Relaxed structures from a DFT study of a free-standing (11-20) film of 10 cation layers cut from wurtzite (P63mc) GaN; with 3 HF taken up on each face per 29 Å² cell

They can include metastable forms, forms that only their symmetry keeps from distorting, and reference structures, such as a clean host or a free molecule. Many lattices were held, and may come from another functional. Learned potentials proposed many of the starting structures, and made any amorphous part.

A film (6 F, 20 Ga, 6 H and 20 N atoms), relaxed in r2SCAN+rVV10:
52
Lattice="5.1883 0 0 0 5.516 0 0 0 33.1" pbc="T T F"
F 3.16 2.757 6.989
H 3.71 1.994 7.138
F 4.522 0.963 7.991
F 1.764 4.789 8.171
H 2.194 1.332 8.612
H 4.903 4.138 8.589
Ga 2.599 3.687 9.312
Ga 0.008 1.846 9.433
N 1.925 1.872 9.441
N 4.526 3.66 9.416
Ga 2.602 0.881 10.986
N 4.551 0.913 10.987
Ga 0.028 4.603 10.98
N 1.973 4.566 10.976
Ga 0.013 1.83 12.582
N 1.966 1.819 12.571
Ga 2.607 3.659 12.565
N 4.563 3.667 12.563
Ga 2.605 0.901 14.164
N 4.559 0.903 14.166
Ga 0.013 4.581 14.16
N 1.967 4.578 14.162
Ga 0.012 1.823 15.757
N 1.965 1.822 15.755
Ga 2.606 3.66 15.753
N 4.56 3.661 15.752
Ga 2.605 0.903 17.347
N 4.559 0.903 17.348
Ga 0.011 4.581 17.343
N 1.965 4.58 17.345
Ga 0.012 1.823 18.94
N 1.966 1.82 18.938
Ga 2.603 3.66 18.936
N 4.558 3.662 18.934
Ga 2.605 0.902 20.536
N 4.561 0.911 20.537
Ga 0.011 4.589 20.518
N 1.964 4.578 20.529
Ga 0.026 1.846 22.12
N 1.971 1.81 22.124
Ga 2.6 3.641 22.114
N 4.549 3.672 22.113
N 4.524 0.903 23.684
Ga 0.006 4.605 23.667
N 1.923 4.631 23.659
Ga 2.597 0.931 23.788
H 4.901 1.381 24.511
H 2.192 4.092 24.488
F 1.761 2.033 24.929
F 4.52 3.723 25.11
H 3.71 4.755 25.962
F 3.161 0.004 26.111

A film (6 F, 20 Ga, 6 H and 20 N atoms), relaxed in r2SCAN+rVV10:
52
Lattice="5.1883 0 0 0 5.516 0 0 0 32.7" pbc="T T F"
H 3.764 0.287 6.993
F 1.792 3.583 7.396
H 2.437 1.027 7.631
N 3.307 0.55 7.864
F 0.697 0.619 8.02
H 5.13 3.886 8.166
Ga 2.751 4.328 8.716
Ga 4.62 1.629 8.86
N 4.536 3.552 8.936
F 2.056 2.162 9.567
Ga 0.037 4.542 10.506
N 1.971 4.67 10.498
N 4.519 0.859 10.634
Ga 2.596 0.915 10.818
Ga 2.606 3.699 12.109
N 4.562 3.671 12.127
Ga 5.187 1.834 12.177
N 1.938 1.887 12.299
Ga 0.007 4.595 13.734
N 1.966 4.608 13.731
Ga 2.603 0.927 13.835
N 4.552 0.916 13.779
Ga 2.602 3.685 15.337
N 4.558 3.681 15.336
Ga 0.008 1.842 15.365
N 1.959 1.851 15.4
Ga 0.01 4.6 16.933
N 1.964 4.6 16.937
Ga 2.605 0.921 16.973
N 4.557 0.921 16.957
Ga 0.012 1.842 18.546
Ga 2.603 3.678 18.532
N 4.558 3.681 18.528
N 1.964 1.841 18.555
Ga 2.606 0.92 20.146
N 4.561 0.928 20.141
Ga 0.01 4.607 20.114
N 1.964 4.596 20.126
N 1.969 1.828 21.731
Ga 0.025 1.864 21.723
Ga 2.598 3.659 21.712
N 4.547 3.689 21.709
N 4.522 0.921 23.286
Ga 0.003 4.622 23.263
N 1.921 4.649 23.257
Ga 2.595 0.949 23.393
H 4.9 1.396 24.114
H 2.188 4.108 24.085
F 1.759 2.05 24.535
F 4.515 3.738 24.703
H 3.706 4.768 25.556
F 3.157 0.017 25.707

A film (6 F, 20 Ga, 6 H and 20 N atoms), relaxed in r2SCAN+rVV10:
52
Lattice="5.1883 0 0 0 5.516 0 0 0 33.4" pbc="T T F"
F 1.879 1.187 6.992
H 1.876 0.275 7.215
F 1.846 4.497 8.288
F 4.45 0.769 8.445
H 2.263 1.429 8.868
H 4.861 4.145 8.887
Ga 0.012 1.808 9.689
N 1.937 1.861 9.744
N 4.53 3.63 9.712
Ga 2.605 3.669 9.7
Ga 2.62 0.897 11.285
N 4.564 0.918 11.303
Ga 0.016 4.606 11.275
N 1.965 4.587 11.279
Ga 0.017 1.837 12.882
N 1.971 1.831 12.87
Ga 2.609 3.669 12.873
N 4.564 3.675 12.864
Ga 2.609 0.915 14.464
N 4.562 0.916 14.471
Ga 0.013 4.595 14.459
N 1.968 4.592 14.461
Ga 0.015 1.837 16.058
N 1.968 1.835 16.054
Ga 2.608 3.673 16.052
N 4.562 3.674 16.051
Ga 2.609 0.915 17.645
N 4.562 0.917 17.649
Ga 0.015 4.596 17.641
N 1.968 4.593 17.642
Ga 0.016 1.838 19.238
N 1.97 1.834 19.235
Ga 2.608 3.673 19.234
N 4.562 3.676 19.232
Ga 2.611 0.916 20.832
N 4.566 0.924 20.835
Ga 0.016 4.603 20.814
N 1.969 4.592 20.825
N 1.977 1.825 22.419
Ga 0.033 1.86 22.416
Ga 2.606 3.656 22.41
N 4.555 3.686 22.409
N 4.532 0.917 23.98
Ga 0.013 4.619 23.963
N 1.931 4.647 23.955
Ga 2.605 0.947 24.081
H 4.908 1.395 24.807
H 2.201 4.109 24.784
F 1.771 2.049 25.223
F 4.529 3.737 25.406
H 3.721 4.77 26.26
F 3.173 0.02 26.408
